Relaxed surfaces of AlGaCo2 (Fm-3m)

Miller indices refer to the conventional cell with roughly a = 5.7 Å. A slab's termination, or an adsorbate's site, needn't be the most stable one. Unless it was free, the lattice is the bulk crystal's, which may come from another functional.

A (110) slab (4 Al, 8 Co and 4 Ga atoms), relaxed in RPBE:
16
Lattice="4.0771 0 0 0 5.8085 0 0 0 20.1357" pbc="T T F"
Ga 2.039 0 6.825
Al 2.039 2.904 6.921
Co 0 1.432 7.101
Co 0 4.376 7.101
Ga 0 2.904 9.047
Al 0 0 9.058
Co 2.039 1.446 9.064
Co 2.039 4.362 9.064
Ga 2.039 0 11.089
Co 0 1.458 11.072
Al 2.039 2.904 11.078
Co 0 4.35 11.072
Co 2.039 1.472 13.035
Co 2.039 4.336 13.035
Al 0 0 13.215
Ga 0 2.904 13.311

A (110) slab with C added as an adsorbate (8 Al, 1 C, 16 Co and 8 Ga atoms), relaxed in RPBE with the first 16 atoms held:
33
Lattice="4.0771 5.8085 0 -4.0771 5.8085 0 0 0 20.1357" pbc="T T F"
Ga -2.039 5.808 5.575
Ga 2.039 5.808 5.575
Al -2.039 2.904 5.671
Al 2.039 2.904 5.671
Co 0 1.432 5.851
Co 0 4.376 5.851
Co 0 7.241 5.851
Co 0 10.185 5.851
Al 0 0 7.808
Ga 0 2.904 7.797
Co -2.039 4.362 7.814
Co 2.039 4.362 7.814
Al 0 5.808 7.808
Co -2.039 7.255 7.814
Co 2.039 7.255 7.814
Ga 0 8.713 7.797
Co -0.033 1.463 9.841
Al -2.039 2.943 9.799
Co 0.033 4.346 9.841
Ga -2.039 5.808 9.821
Co 0.033 7.272 9.841
Al -2.039 8.673 9.799
Co -0.033 10.154 9.841
Ga 2.039 5.809 9.864
Co -2.039 4.362 11.77
Co -2.039 7.255 11.771
Co 2.039 4.127 11.881
Al -4.035 5.808 11.945
Al -0.042 5.808 11.945
Co 2.039 7.491 11.881
Ga 0 2.904 12.124
Ga 0 8.713 12.124
C 2.039 5.809 12.353

A (110) slab with C added as an adsorbate (8 Al, 1 C, 16 Co and 8 Ga atoms), relaxed in RPBE with the first 16 atoms held:
33
Lattice="4.0771 5.8085 0 -4.0771 5.8085 0 0 0 20.1357" pbc="T T F"
Ga -2.039 5.808 5.575
Ga 2.039 5.808 5.575
Al -2.039 2.904 5.671
Al 2.039 2.904 5.671
Co 0 1.432 5.851
Co 0 4.376 5.851
Co 0 7.241 5.851
Co 0 10.185 5.851
Al 0 0 7.808
Ga 0 2.904 7.797
Co -2.039 4.362 7.814
Co 2.039 4.362 7.814
Al 0 5.808 7.808
Co -2.039 7.255 7.814
Co 2.039 7.255 7.814
Ga 0 8.713 7.797
Co 0.027 1.454 9.835
Al -2.039 2.904 9.809
Co 0.027 4.355 9.836
Ga -2.039 5.768 9.794
Ga 2.039 5.849 9.794
Co -0.027 7.262 9.836
Co -0.027 10.164 9.836
Al 2.039 2.904 9.914
Co -2.038 4.34 11.768
Co 2.038 4.586 11.847
Co -2.039 7.032 11.847
Co 2.039 7.278 11.768
Al 0 0 12.022
Ga -0.11 2.904 12.049
Al 0 5.809 12.022
Ga 0.11 8.713 12.05
C 2.039 2.905 12.261
